Relaxed crystal structures

WMoMn2 (Fm-3m), relaxed in r2SCAN:
{"group": "Fm-3m", "cell": {"a": 6.074}, "sites": [["W", "4a", 0, 0, 0], ["Mo", "4b", 0.5, 0.5, 0.5], ["Mn", "8c", 0.25, 0.25, 0.25]]}

W3Mo4Mn (Im-3m), relaxed in r2SCAN:
{"group": "Im-3m", "cell": {"a": 6.279}, "sites": [["Mn", "2a", 0, 0, 0], ["W", "6b", 0, 0.5, 0.5], ["Mo", "8c", 0.25, 0.25, 0.25]]}

W2Mo2Fe3 (P6/mmm), relaxed in r2SCAN:
{"group": "P6/mmm", "cell": {"a": 4.791, "c": 4.836}, "sites": [["Fe", "3f", 0.5, 0, 0], ["Mo", "2e", 0, 0, 0.2575], ["W", "2d", "1/3", "2/3", 0.5]]}

WMoFe2 (R3m), relaxed in r2SCAN:
{"group": "R3m", "cell": {"a": 4.796, "c": 40.433}, "sites": [["Fe", "9b", 0.5, 0.5, 0], ["Fe", "9b", 0.5012, 0.4988, 0.1175], ["Fe", "9b", 0.4988, 0.5012, 0.8824], ["Fe", "3a", 0, 0, 0.5], ["Mo", "3a", 0, 0, 0.0312], ["Mo", "3a", 0, 0, 0.969], ["Mo", "3a", 0, 0, 0.0904], ["Mo", "3a", 0, 0, 0.91], ["Mo", "3a", 0, 0, 0.1564], ["W", "3a", 0, 0, 0.8434], ["W", "3a", 0, 0, 0.2738], ["W", "3a", 0, 0, 0.7261], ["W", "3a", 0, 0, 0.3919], ["W", "3a", 0, 0, 0.608]]}

WMoFe2 (R3m), relaxed in PBEsol:
{"group": "R3m", "cell": {"a": 4.713, "c": 39.674}, "sites": [["Fe", "9b", 0.4997, 0.5003, 0], ["Fe", "9b", 0.5014, 0.4986, 0.1179], ["Fe", "9b", 0.4989, 0.5011, 0.8822], ["Fe", "3a", 0, 0, 0.4998], ["Mo", "3a", 0, 0, 0.0309], ["Mo", "3a", 0, 0, 0.9692], ["Mo", "3a", 0, 0, 0.0915], ["Mo", "3a", 0, 0, 0.9085], ["Mo", "3a", 0, 0, 0.1571], ["W", "3a", 0, 0, 0.8425], ["W", "3a", 0, 0, 0.2741], ["W", "3a", 0, 0, 0.7252], ["W", "3a", 0, 0, 0.3932], ["W", "3a", 0, 0, 0.6075]]}

W2Mo2Mn3 (P6/mmm), relaxed in r2SCAN:
{"group": "P6/mmm", "cell": {"a": 4.866, "c": 4.848}, "sites": [["Mn", "3f", 0.5, 0, 0], ["Mo", "2e", 0, 0, 0.2541], ["W", "2d", "1/3", "2/3", 0.5]]}

W2Mo2Mn3 (P6/mmm), relaxed in PBEsol:
{"group": "P6/mmm", "cell": {"a": 4.734, "c": 4.795}, "sites": [["Mn", "3f", 0.5, 0, 0], ["Mo", "2e", 0, 0, 0.2517], ["W", "2d", "1/3", "2/3", 0.5]]}

W3Mo4Co (Im-3m), relaxed in r2SCAN:
{"group": "Im-3m", "cell": {"a": 6.257}, "sites": [["Co", "2a", 0, 0, 0], ["W", "6b", 0, 0.5, 0.5], ["Mo", "8c", 0.25, 0.25, 0.25]]}

W7Mo8Co (Pm-3m), relaxed in r2SCAN:
{"group": "Pm-3m", "cell": {"a": 6.291}, "sites": [["Co", "1a", 0, 0, 0], ["W", "1b", 0.5, 0.5, 0.5], ["W", "3c", 0, 0.5, 0.5], ["W", "3d", 0.5, 0, 0], ["Mo", "8g", 0.2494, 0.2494, 0.2494]]}

V2WMo (F-43m), relaxed in r2SCAN:
{"group": "F-43m", "cell": {"a": 6.141}, "sites": [["V", "4a", 0, 0, 0], ["V", "4c", 0.25, 0.25, 0.25], ["Mo", "4b", 0.5, 0.5, 0.5], ["W", "4d", 0.75, 0.75, 0.75]]}
